Relaxed structures: Fd-3m LaRh2(100) on I-4 Cu2ZnSnS4(100)

2 cells of LaRh2(100) on 1 of Cu2ZnSnS4(100), with [011] along [010]; the film is strained by +0.0% and −0.2% in the plane and +0.2% along its normal. The learned potential PET-MAD placed the film on the substrate, for up to three pairs of terminations. DFT then relaxed up to 6 Å on each side of the interface, with the rest of the substrate held and the rest of the film rigid, and the same atoms of each slab alone.

The interface (18 Cu, 14 La, 28 Rh, 36 S, 9 Sn and 9 Zn atoms), relaxed in r2SCAN+rVV10:
114
Lattice="5.3958 0 0 0 10.7689 0 0 0 50.4" pbc="T T F"
S 1.843 4.797 6.596
S 3.369 6.274 6.7
Sn 2.123 8.341 7.81
Zn 5.387 5.524 7.986
Cu 2.264 3.329 8.185
Cu 0.347 10.395 8.575
S 1.499 1.409 9.118
S 4.068 4.079 9.271
S 4.008 9.297 9.283
S 1.252 6.74 9.494
Cu 2.706 5.37 10.589
Zn 2.773 10.751 10.582
Sn 0.036 2.68 10.673
Cu 5.345 8.118 10.736
S 4.066 6.667 11.941
S 1.458 4.083 12.049
S 1.294 9.521 11.951
S 4.011 1.289 12.066
Cu 0 0 13.346
Cu 2.698 2.692 13.346
Zn 0 5.385 13.346
Sn 2.698 8.077 13.346
S 1.393 1.3 14.616
S 3.968 4.085 14.651
S 4.125 9.469 14.739
S 1.305 6.684 14.773
Zn 2.698 0 16.044
Sn 0 2.692 16.044
Cu 2.698 5.385 16.044
Cu 0 8.077 16.044
S 4.091 6.684 17.314
S 1.27 9.469 17.349
S 1.428 4.085 17.437
S 4.003 1.3 17.471
Cu 0 0 18.742
Cu 2.698 2.692 18.742
Zn 0 5.385 18.742
Sn 2.698 8.077 18.742
S 1.393 1.3 20.012
S 3.968 4.085 20.047
S 4.125 9.469 20.135
S 1.305 6.684 20.169
Zn 2.698 0 21.44
Sn 0 2.692 21.44
Cu 2.698 5.385 21.44
Cu 0 8.077 21.44
S 4.091 6.684 22.71
S 1.27 9.469 22.745
S 1.428 4.085 22.832
S 4.003 1.3 22.867
Cu 0 0 24.138
Cu 2.698 2.692 24.138
Zn 0 5.385 24.138
Sn 2.698 8.077 24.138
S 1.418 1.287 25.406
S 3.92 4.091 25.381
S 1.27 6.711 25.552
S 4.08 9.532 25.56
Sn 5.351 2.692 26.739
Cu 2.515 5.259 26.82
Cu 5.379 8.148 26.847
Zn 2.586 10.729 26.942
S 4.081 6.558 27.763
S 3.964 1.45 28.319
S 1.329 3.973 28.342
S 1.274 9.379 28.291
Zn 5.178 5.355 29.318
Cu 5.015 10.475 29.44
Cu 2.456 2.572 29.805
La 2.861 7.501 29.995
Sn 2.431 10.756 30.578
S 3.402 4.535 30.943
S 0.274 6.956 30.957
La 5.129 2.104 31.578
Rh 2.162 3.308 32.48
Rh 2.472 6.111 32.685
Rh 2.48 8.853 32.66
La 5.132 9.294 32.754
Rh 2.352 0.734 33.004
La 5.17 5.193 33.272
Rh 3.715 2.273 34.544
Rh 0.937 2.275 34.565
Rh 1.118 7.516 34.602
Rh 3.798 7.471 34.594
La 2.429 4.855 35.407
La 2.405 10.245 35.373
Rh 5.047 0.834 36.38
Rh 5.079 3.587 36.414
Rh 5.085 8.962 36.386
Rh 5.121 6.209 36.462
La 2.386 2.196 37.372
La 2.386 7.58 37.372
Rh 1.037 4.888 38.326
Rh 3.735 4.888 38.326
Rh 1.037 10.273 38.326
Rh 3.735 10.273 38.326
La 5.082 2.195 39.337
La 5.082 7.579 39.337
Rh 2.383 0.818 40.264
Rh 2.386 3.567 40.259
Rh 2.383 6.202 40.264
Rh 2.386 8.952 40.259
La 5.079 4.886 41.246
La 5.079 10.27 41.246
Rh 1.092 2.194 42.132
Rh 3.678 2.193 42.135
Rh 1.092 7.579 42.132
Rh 3.678 7.577 42.135
La 2.377 4.892 43.462
La 2.377 10.277 43.462
Rh 5.085 0.818 43.841
Rh 5.083 3.557 43.846
Rh 5.085 6.202 43.841
Rh 5.083 8.941 43.846

The strained slab of Fd-3m LaRh2(100) alone (14 La and 28 Rh atoms), relaxed in r2SCAN+rVV10:
42
Lattice="5.3958 0 0 0 10.7689 0 0 0 25.6" pbc="T T F"
La 0.547 2.178 6.616
La 4.119 7.588 6.618
Rh 2.409 0.792 7.691
Rh 2.406 3.588 7.69
Rh 2.258 6.175 7.694
Rh 2.256 8.969 7.688
La 5.03 4.882 8.683
La 5.03 10.267 8.698
Rh 3.789 2.193 9.534
Rh 0.874 7.573 9.533
Rh 1.092 2.191 9.605
Rh 3.572 7.575 9.605
La 2.332 4.884 10.592
La 2.332 10.268 10.596
Rh 5.057 0.841 11.464
Rh 5.057 3.543 11.464
Rh 5.001 6.224 11.463
Rh 5.002 8.927 11.466
La 2.331 2.192 12.446
La 2.331 7.577 12.446
Rh 0.982 4.885 13.4
Rh 3.68 4.885 13.4
Rh 0.982 10.269 13.4
Rh 3.68 10.269 13.4
La 5.027 2.191 14.411
La 5.027 7.576 14.411
Rh 2.329 0.814 15.338
Rh 2.332 3.563 15.333
Rh 2.329 6.199 15.338
Rh 2.332 8.948 15.333
La 5.024 4.882 16.32
La 5.024 10.266 16.32
Rh 1.038 2.191 17.206
Rh 3.624 2.189 17.209
Rh 1.038 7.575 17.206
Rh 3.624 7.574 17.209
La 2.323 4.889 18.536
La 2.323 10.273 18.536
Rh 5.031 0.814 18.915
Rh 5.029 3.553 18.92
Rh 5.031 6.199 18.915
Rh 5.029 8.938 18.92

The interface (18 Cu, 14 La, 28 Rh, 36 S, 9 Sn and 9 Zn atoms), relaxed in r2SCAN+rVV10:
114
Lattice="5.3958 0 0 0 10.7689 0 0 0 50.4" pbc="T T F"
S 1.843 4.797 6.635
S 3.369 6.274 6.739
Sn 2.123 8.341 7.849
Zn 5.387 5.524 8.025
Cu 2.264 3.329 8.224
Cu 0.347 10.395 8.614
S 1.499 1.409 9.157
S 4.068 4.079 9.31
S 4.008 9.297 9.322
S 1.252 6.74 9.533
Cu 2.706 5.37 10.628
Zn 2.773 10.751 10.621
Sn 0.036 2.68 10.712
Cu 5.345 8.118 10.775
S 4.066 6.667 11.98
S 1.294 9.521 11.99
S 4.011 1.289 12.106
S 1.458 4.083 12.088
Cu 0 0 13.385
Cu 2.698 2.692 13.385
Zn 0 5.385 13.385
Sn 2.698 8.077 13.385
S 1.393 1.3 14.655
S 3.968 4.085 14.69
S 1.305 6.684 14.813
S 4.125 9.469 14.778
Zn 2.698 0 16.083
Sn 0 2.692 16.083
Cu 2.698 5.385 16.083
Cu 0 8.077 16.083
S 4.091 6.684 17.353
S 1.27 9.469 17.388
S 4.003 1.3 17.51
S 1.428 4.085 17.476
Cu 0 0 18.781
Cu 2.698 2.692 18.781
Zn 0 5.385 18.781
Sn 2.698 8.077 18.781
S 1.393 1.3 20.051
S 3.968 4.085 20.086
S 1.305 6.684 20.208
S 4.125 9.469 20.174
Zn 2.698 0 21.479
Sn 0 2.692 21.479
Cu 2.698 5.385 21.479
Cu 0 8.077 21.479
S 4.091 6.684 22.749
S 1.27 9.469 22.784
S 4.003 1.3 22.906
S 1.428 4.085 22.872
Cu 0 0 24.177
Cu 2.698 2.692 24.177
Zn 0 5.385 24.177
Sn 2.698 8.077 24.177
S 3.987 4.085 25.415
S 4.032 9.575 25.547
S 1.297 1.373 25.59
S 1.295 6.684 25.592
Cu 5.333 8.252 26.738
Cu 2.823 5.481 26.779
Zn 2.465 10.688 26.918
Sn 5.273 2.818 27.179
S 4.24 6.703 28.025
S 1.552 8.874 28.276
Zn 1.088 6.493 28.545
S 1.808 4.165 28.71
S 3.527 0.545 28.881
Cu 5.178 9.916 28.875
Cu 3.492 2.743 29.163
La 3.721 5.692 30.504
Rh 1.224 8.178 30.6
Rh 1.066 3.209 30.883
Sn 4.006 8.863 30.971
La 1.758 0.695 31.258
S 4.178 3.015 31.327
S 1.139 6.108 31.699
Rh 5.027 1.862 33.049
Rh 5.105 4.63 32.995
Rh 5.098 7.33 32.964
Rh 4.954 10.026 33.082
La 2.324 3.538 33.689
La 2.243 8.536 33.727
Rh 1.058 0.635 34.847
Rh 3.649 0.61 34.847
Rh 3.679 6.044 34.836
Rh 0.985 5.969 34.933
La 5.027 3.282 35.802
La 4.996 8.684 35.821
Rh 2.355 1.947 36.764
Rh 2.355 4.641 36.762
Rh 2.355 7.331 36.764
Rh 2.355 10.025 36.762
La 5.053 0.601 37.719
La 5.053 5.986 37.719
Rh 1.006 3.294 38.673
Rh 3.704 3.294 38.673
Rh 1.006 8.678 38.673
Rh 3.704 8.678 38.673
La 2.352 0.695 39.641
La 2.352 6.08 39.641
Rh 5.053 1.948 40.612
Rh 5.055 4.602 40.632
Rh 5.053 7.332 40.612
Rh 5.055 9.987 40.632
La 2.35 3.456 41.545
La 2.35 8.84 41.545
Rh 1.012 0.643 42.434
Rh 3.701 0.634 42.43
Rh 1.012 6.027 42.434
Rh 3.701 6.019 42.43
La 5.042 3.206 43.677
La 5.042 8.59 43.677
Rh 2.381 2.3 43.975
Rh 2.381 7.684 43.975

The strained slab of Fd-3m LaRh2(100) alone (14 La and 28 Rh atoms), relaxed in r2SCAN+rVV10:
42
Lattice="5.3958 0 0 0 10.7689 0 0 0 25.6" pbc="T T F"
Rh 1.365 2.961 6.553
Rh 1.364 8.341 6.552
La 2.305 0.71 6.809
La 2.306 6.095 6.804
Rh 5.017 1.9 8.144
Rh 5.128 4.573 8.077
Rh 5.016 7.284 8.145
Rh 5.129 9.957 8.076
La 2.51 3.307 9.032
La 2.51 8.69 9.033
Rh 3.662 0.544 9.921
Rh 1.005 0.554 9.935
Rh 1.004 5.938 9.935
Rh 3.662 5.929 9.921
La 5.116 3.232 10.895
La 5.116 8.617 10.896
Rh 2.348 1.885 11.863
Rh 2.348 4.578 11.861
Rh 2.348 7.269 11.863
Rh 2.348 9.963 11.861
La 5.046 0.539 12.818
La 5.046 5.924 12.818
Rh 0.999 3.232 13.772
Rh 3.696 3.232 13.772
Rh 0.999 8.616 13.772
Rh 3.696 8.616 13.772
La 2.345 0.633 14.739
La 2.345 6.018 14.739
Rh 5.045 1.886 15.711
Rh 5.048 4.54 15.731
Rh 5.045 7.27 15.711
Rh 5.048 9.925 15.731
La 2.342 3.394 16.644
La 2.342 8.778 16.644
Rh 1.005 0.581 17.533
Rh 3.694 0.572 17.529
Rh 1.005 5.965 17.533
Rh 3.694 5.957 17.529
La 5.035 3.144 18.775
La 5.035 8.528 18.775
Rh 2.374 2.238 19.074
Rh 2.374 7.622 19.074

The interface (18 Cu, 14 La, 28 Rh, 36 S, 9 Sn and 9 Zn atoms), relaxed in r2SCAN+rVV10:
114
Lattice="5.3958 0 0 0 10.7689 0 0 0 50.4" pbc="T T F"
S 1.429 9.623 6.52
S 3.938 6.584 6.585
Sn 2.661 8.156 7.833
Cu 0.255 10.191 8.226
Zn 5.148 5.97 8.284
Cu 2.686 2.675 9.052
S 1.24 1.166 9.378
S 4.138 4.163 9.43
S 1.423 6.748 9.528
S 4.058 9.38 9.508
Cu 2.729 5.372 10.805
Cu 0.019 8.05 10.789
Zn 2.709 10.719 10.802
Sn 0.029 2.676 10.893
S 4.102 6.687 12.104
S 1.262 9.462 12.142
S 1.463 4.11 12.239
S 3.975 1.28 12.267
Cu 0 0 13.531
Cu 2.698 2.692 13.531
Zn 0 5.385 13.531
Sn 2.698 8.077 13.531
S 1.393 1.3 14.801
S 3.968 4.085 14.836
S 4.125 9.469 14.924
S 1.305 6.684 14.958
Zn 2.698 0 16.229
Sn 0 2.692 16.229
Cu 2.698 5.385 16.229
Cu 0 8.077 16.229
S 4.091 6.684 17.499
S 1.27 9.469 17.534
S 1.428 4.085 17.622
S 4.003 1.3 17.656
Cu 0 0 18.927
Cu 2.698 2.692 18.927
Zn 0 5.385 18.927
Sn 2.698 8.077 18.927
S 1.393 1.3 20.197
S 3.968 4.085 20.232
S 4.125 9.469 20.32
S 1.305 6.684 20.354
Zn 2.698 0 21.625
Sn 0 2.692 21.625
Cu 2.698 5.385 21.625
Cu 0 8.077 21.625
S 4.091 6.684 22.895
S 1.27 9.469 22.93
S 1.428 4.085 23.017
S 4.003 1.3 23.052
Cu 0 0 24.322
Cu 2.698 2.692 24.322
Zn 0 5.385 24.322
Sn 2.698 8.077 24.322
S 1.361 1.352 25.584
S 3.927 4.118 25.61
S 1.311 6.666 25.74
S 4.127 9.488 25.705
Zn 2.704 0.069 26.986
Sn 0.117 2.909 27.019
Cu 5.391 8.07 27.009
Cu 2.59 5.339 27.117
S 4.178 6.577 28.17
S 1.424 9.345 28.199
S 3.899 1.642 28.346
S 1.374 4.186 28.772
Cu 5.178 10.662 28.832
Zn 4.762 5.039 29.843
La 2.543 7.474 30.145
S 3.885 10.016 30.612
Cu 2.511 4.395 30.834
Sn 1.487 10.729 30.767
S 5.374 7.244 31.449
La 4.357 2.06 31.467
Rh 1.257 8.8 32.732
Rh 1.422 6.059 32.799
Rh 1.421 3.45 32.882
Rh 1.381 0.743 33.158
La 4.162 5.137 33.355
La 4.081 9.746 33.488
Rh 2.769 2.223 34.721
Rh 5.38 2.209 34.739
Rh 2.72 7.446 34.696
Rh 0.044 7.445 34.762
La 1.399 4.826 35.664
La 1.384 10.194 35.665
Rh 4.069 0.769 36.552
Rh 4.076 3.512 36.6
Rh 4.051 6.141 36.602
Rh 4.058 8.866 36.588
La 1.369 2.137 37.562
La 1.369 7.522 37.562
Rh 0.02 4.83 38.516
Rh 2.718 4.83 38.516
Rh 0.02 10.214 38.516
Rh 2.718 10.214 38.516
La 4.065 2.136 39.526
La 4.065 7.521 39.526
Rh 1.369 3.508 40.449
Rh 1.369 8.893 40.449
Rh 1.366 0.759 40.454
Rh 1.366 6.144 40.454
La 4.062 4.827 41.436
La 4.062 10.211 41.436
Rh 0.075 2.136 42.322
Rh 2.661 2.134 42.325
Rh 0.075 7.52 42.322
Rh 2.661 7.519 42.325
La 1.36 4.834 43.652
La 1.36 10.218 43.652
Rh 4.068 0.759 44.031
Rh 4.066 3.498 44.036
Rh 4.068 6.144 44.031
Rh 4.066 8.883 44.036
